Relaxed structures: Fm-3m PbS(100) on Fd-3m Si(110)

6 cells of PbS(100) on 5 of Si(110), with [01-3] along [1-11]; the film is strained by +2.1% and −3.7% in the plane and +0.4% along its normal. The learned potential PET-MAD placed the film on the substrate, for up to three pairs of terminations. DFT then relaxed up to 6 Å on each side of the interface, with the rest of the substrate held and the rest of the film rigid, and the same atoms of each slab alone.

The interface (10 H, 48 Pb, 48 S and 120 Si atoms), relaxed in r2SCAN+rVV10:
226
Lattice="-7.6806 5.431 0 -3.8403 -10.862 0 0 0 60.48" pbc="T T F"
H -3.832 -8.639 7.112
H -9.589 -6.282 7.112
H -5.749 -6.282 7.112
H -7.672 -3.208 7.112
H -3.832 -3.208 7.112
H -9.589 -0.851 7.112
H -5.749 -0.851 7.112
H -1.909 -0.851 7.112
H -7.672 2.223 7.112
H -3.832 2.223 7.112
Si -3.832 -9.507 8.329
Si -9.593 -5.411 8.328
Si -5.753 -5.411 8.328
Si -1.913 -5.411 8.328
Si -7.672 -4.076 8.329
Si -3.832 -4.076 8.329
Si -5.753 0.02 8.328
Si -1.913 0.02 8.328
Si -7.672 1.355 8.329
Si -3.832 1.355 8.329
Si -7.675 -8.139 10.228
Si -3.834 -8.139 10.228
Si -9.594 -6.785 10.227
Si -5.754 -6.785 10.227
Si -7.675 -2.708 10.228
Si -3.834 -2.708 10.228
Si -9.594 -1.354 10.227
Si -5.754 -1.354 10.227
Si -1.913 -1.354 10.227
Si -7.675 2.723 10.228
Si -3.836 -9.503 12.141
Si -9.598 -5.427 12.142
Si -5.758 -5.427 12.142
Si -1.918 -5.427 12.142
Si -7.677 -4.072 12.141
Si -3.836 -4.072 12.141
Si -5.758 0.004 12.142
Si -1.918 0.004 12.142
Si -7.677 1.359 12.141
Si -3.836 1.359 12.141
Si -3.84 -8.147 14.055
Si -5.76 -6.789 14.055
Si -7.681 -2.716 14.055
Si -3.84 -2.716 14.055
Si -9.601 -1.358 14.055
Si -5.76 -1.358 14.055
Si -1.92 -1.358 14.055
Si -7.681 2.716 14.055
Si -3.84 2.716 14.055
Si -5.76 4.073 14.055
Si -3.84 -9.504 15.976
Si -9.601 -5.431 15.976
Si -5.76 -5.431 15.976
Si -1.92 -5.431 15.976
Si -7.681 -4.073 15.976
Si -3.84 -4.073 15.976
Si -5.76 0 15.976
Si -1.92 0 15.976
Si -7.681 1.358 15.976
Si -3.84 1.358 15.976
Si -3.84 -8.147 17.896
Si -5.76 -6.789 17.896
Si -7.681 -2.716 17.896
Si -3.84 -2.716 17.896
Si -9.601 -1.358 17.896
Si -5.76 -1.358 17.896
Si -1.92 -1.358 17.896
Si -7.681 2.716 17.896
Si -3.84 2.715 17.896
Si -5.76 4.073 17.896
Si -3.84 -9.504 19.816
Si -9.601 -5.431 19.816
Si -5.76 -5.431 19.816
Si -1.92 -5.431 19.816
Si -7.681 -4.073 19.816
Si -3.84 -4.073 19.816
Si -5.76 0 19.816
Si -1.92 0 19.816
Si -7.681 1.358 19.816
Si -3.84 1.358 19.816
Si -3.84 -8.147 21.736
Si -5.76 -6.789 21.736
Si -7.681 -2.716 21.736
Si -3.84 -2.716 21.736
Si -9.601 -1.358 21.736
Si -5.76 -1.358 21.736
Si -1.92 -1.358 21.736
Si -7.681 2.716 21.736
Si -3.84 2.715 21.736
Si -5.76 4.073 21.736
Si -3.84 -9.504 23.656
Si -9.601 -5.431 23.656
Si -5.76 -5.431 23.656
Si -1.92 -5.431 23.656
Si -7.681 -4.073 23.656
Si -3.84 -4.073 23.656
Si -5.76 0 23.656
Si -1.92 0 23.656
Si -7.681 1.358 23.656
Si -3.84 1.358 23.656
Si -7.683 -8.097 25.512
Si -3.812 -8.146 25.574
Si -9.599 -6.752 25.615
Si -5.735 -6.792 25.564
Si -7.68 -2.727 25.6
Si -3.816 -2.735 25.602
Si -5.747 -1.388 25.562
Si -1.911 -1.353 25.569
Si -9.588 -1.349 25.614
Si -7.672 2.727 25.574
Si -5.779 0.029 27.425
Si -1.901 0.089 27.427
Si -3.846 1.398 27.389
Si -3.784 -9.485 27.499
Si -5.731 -5.468 27.494
Si -7.636 -4.111 27.519
Si -3.814 -4.119 27.531
Si -7.689 1.361 27.475
Si -9.585 -5.455 27.615
Si -9.565 -0.031 27.591
Si -7.691 -7.949 29.164
Si -1.829 -1.388 29.212
Si -3.824 -2.622 29.339
Si -3.833 -8.184 29.44
Si -5.69 -6.755 29.444
Si -5.703 -1.273 29.364
Si -7.686 2.618 29.425
Si -7.601 -2.769 29.467
Si -9.546 -1.461 29.514
Si -5.85 4.096 29.608
Pb -4.279 0.79 30.785
S -1.89 -0.479 31.193
S -7.653 -3.89 31.338
S -3.884 -3.221 31.389
S -9.427 -0.697 31.574
Pb -3.904 -9.437 31.909
Pb -5.313 -5.533 31.898
Pb -8.758 2.025 31.98
Pb -8.796 -6.706 32.429
Pb -6.846 -1.42 32.481
S -6.341 -8.241 32.572
S -5.966 1.535 32.643
Pb -6.318 -7.743 35.344
S -7.545 -1.323 35.293
S -3.576 -8.544 35.491
S -9.447 -6.741 35.487
Pb -2.63 -5.863 35.454
S -5.552 -4.892 35.478
Pb -8.296 -4.083 35.498
S -1.712 -3.114 35.496
Pb -4.358 -2.266 35.469
Pb -0.666 -0.416 35.469
S -3.581 0.475 35.535
Pb -6.285 1.37 35.468
Pb -3.562 -8.568 38.348
S -6.443 -7.663 38.348
Pb -9.323 -6.758 38.348
S -2.602 -5.852 38.348
Pb -5.483 -4.947 38.348
S -8.363 -4.042 38.348
Pb -1.642 -3.137 38.348
S -4.523 -2.232 38.348
Pb -7.403 -1.327 38.348
S -0.682 -0.421 38.348
Pb -3.562 0.484 38.348
S -6.443 1.389 38.348
S -3.562 -8.568 41.334
Pb -6.443 -7.663 41.334
S -9.323 -6.758 41.334
Pb -2.602 -5.852 41.334
S -5.483 -4.947 41.334
Pb -8.363 -4.042 41.334
S -1.642 -3.137 41.334
Pb -4.523 -2.232 41.334
S -7.403 -1.327 41.334
Pb -0.682 -0.421 41.334
S -3.562 0.484 41.334
Pb -6.443 1.389 41.334
Pb -3.562 -8.568 44.32
S -6.443 -7.663 44.32
Pb -9.323 -6.758 44.32
S -2.602 -5.852 44.32
Pb -5.483 -4.947 44.32
S -8.363 -4.042 44.32
Pb -1.642 -3.137 44.32
S -4.523 -2.232 44.32
Pb -7.403 -1.327 44.32
S -0.682 -0.421 44.32
Pb -3.562 0.484 44.32
S -6.443 1.389 44.32
S -3.562 -8.568 47.305
Pb -6.443 -7.663 47.305
S -9.323 -6.758 47.305
Pb -2.602 -5.852 47.305
S -5.483 -4.947 47.305
Pb -8.363 -4.042 47.305
S -1.642 -3.137 47.305
Pb -4.523 -2.232 47.305
S -7.403 -1.327 47.305
Pb -0.682 -0.421 47.305
S -3.562 0.484 47.305
Pb -6.443 1.389 47.305
Pb -3.557 -8.57 50.411
Pb -9.317 -6.76 50.411
Pb -5.477 -4.949 50.411
Pb -1.637 -3.139 50.411
Pb -7.397 -1.329 50.411
Pb -3.557 0.482 50.411
S -6.434 -7.664 50.463
S -2.594 -5.854 50.463
S -8.354 -4.043 50.463
S -4.514 -2.233 50.463
S -0.673 -0.423 50.463
S -6.434 1.388 50.463
S -3.554 -8.569 53.19
S -9.314 -6.759 53.19
S -5.474 -4.949 53.19
S -1.633 -3.138 53.19
S -7.394 -1.328 53.19
S -3.554 0.482 53.19
Pb -6.447 -7.667 53.252
Pb -2.606 -5.857 53.252
Pb -8.367 -4.047 53.252
Pb -4.526 -2.236 53.252
Pb -0.686 -0.426 53.252
Pb -6.447 1.385 53.252

The strained slab of Fm-3m PbS(100) alone (48 Pb and 48 S atoms), relaxed in r2SCAN+rVV10:
96
Lattice="-7.6806 5.431 0 -3.8403 -10.862 0 0 0 34.56" pbc="T T F"
Pb -3.548 -8.577 6.853
S -6.262 -7.697 6.917
Pb -9.304 -6.764 6.855
S -2.421 -5.882 6.917
Pb -5.464 -4.952 6.855
S -8.179 -4.069 6.918
Pb -1.627 -3.146 6.856
S -4.343 -2.264 6.919
Pb -7.387 -1.333 6.852
S -0.497 -0.453 6.918
Pb -3.546 0.476 6.856
S -6.258 1.361 6.918
S -3.442 -8.581 9.646
S -9.203 -6.771 9.648
S -5.36 -4.96 9.649
S -1.523 -3.149 9.648
S -7.282 -1.339 9.648
S -3.445 0.469 9.648
Pb -6.336 -7.679 9.699
Pb -2.495 -5.866 9.703
Pb -8.255 -4.057 9.7
Pb -4.416 -2.247 9.703
Pb -0.577 -0.435 9.702
Pb -6.336 1.373 9.701
Pb -3.467 -8.579 12.804
S -6.348 -7.674 12.804
Pb -9.228 -6.768 12.804
S -2.507 -5.863 12.804
Pb -5.388 -4.958 12.804
S -8.268 -4.053 12.804
Pb -1.547 -3.148 12.804
S -4.428 -2.243 12.804
Pb -7.308 -1.337 12.804
S -0.587 -0.432 12.804
Pb -3.467 0.473 12.804
S -6.348 1.378 12.804
S -3.467 -8.579 15.79
Pb -6.348 -7.674 15.79
S -9.228 -6.768 15.79
Pb -2.507 -5.863 15.79
S -5.388 -4.958 15.79
Pb -8.268 -4.053 15.79
S -1.547 -3.148 15.79
Pb -4.428 -2.243 15.79
S -7.308 -1.337 15.79
Pb -0.587 -0.432 15.79
S -3.467 0.473 15.79
Pb -6.348 1.378 15.79
Pb -3.467 -8.579 18.775
S -6.348 -7.674 18.775
Pb -9.228 -6.768 18.775
S -2.507 -5.863 18.775
Pb -5.388 -4.958 18.775
S -8.268 -4.053 18.775
Pb -1.547 -3.148 18.775
S -4.428 -2.243 18.775
Pb -7.308 -1.337 18.775
S -0.587 -0.432 18.775
Pb -3.467 0.473 18.775
S -6.348 1.378 18.775
S -3.467 -8.579 21.761
Pb -6.348 -7.674 21.761
S -9.228 -6.768 21.761
Pb -2.507 -5.863 21.761
S -5.388 -4.958 21.761
Pb -8.268 -4.053 21.761
S -1.547 -3.148 21.761
Pb -4.428 -2.243 21.761
S -7.308 -1.337 21.761
Pb -0.587 -0.432 21.761
S -3.467 0.473 21.761
Pb -6.348 1.378 21.761
Pb -3.462 -8.581 24.866
S -6.339 -7.675 24.919
Pb -9.222 -6.77 24.866
S -2.499 -5.864 24.919
Pb -5.382 -4.96 24.866
S -8.259 -4.054 24.919
Pb -1.542 -3.15 24.866
S -4.419 -2.244 24.919
Pb -7.302 -1.339 24.866
S -0.578 -0.433 24.919
Pb -3.462 0.471 24.866
S -6.339 1.377 24.919
S -3.459 -8.58 27.646
S -9.219 -6.77 27.646
S -5.379 -4.96 27.646
S -1.538 -3.149 27.646
S -7.299 -1.339 27.646
S -3.459 0.471 27.646
Pb -6.351 -7.678 27.708
Pb -2.511 -5.868 27.708
Pb -8.272 -4.057 27.708
Pb -4.431 -2.247 27.708
Pb -0.591 -0.437 27.708
Pb -6.351 1.374 27.708
